Relaxed surfaces of Li2CuSb (P63/mmc)

Miller indices refer to the conventional cell with roughly a = 4.4 Å, c = 8.5 Å. A slab's termination, or an adsorbate's site, needn't be the most stable one. Unless it was free, the lattice is the bulk crystal's, which may come from another functional.

A (0001) slab (4 Cu, 8 Li and 4 Sb atoms), relaxed in r2SCAN:
16
Lattice="4.4366 0 0 -2.2183 3.8422 0 0 0 29.7123" pbc="T T F"
Li 0 2.561 7.251
Cu 0 0 8.503
Sb 2.218 1.281 8.457
Li 0 2.561 9.896
Li 2.218 1.281 11.373
Cu 0 0 12.725
Sb 0 2.561 12.744
Li 2.218 1.281 14.097
Li 0 2.561 15.615
Cu 0 0 16.987
Sb 2.218 1.281 16.968
Li 0 2.561 18.34
Li 2.218 1.281 19.816
Cu 0 0 21.209
Sb 0 2.561 21.255
Li 2.218 1.281 22.461
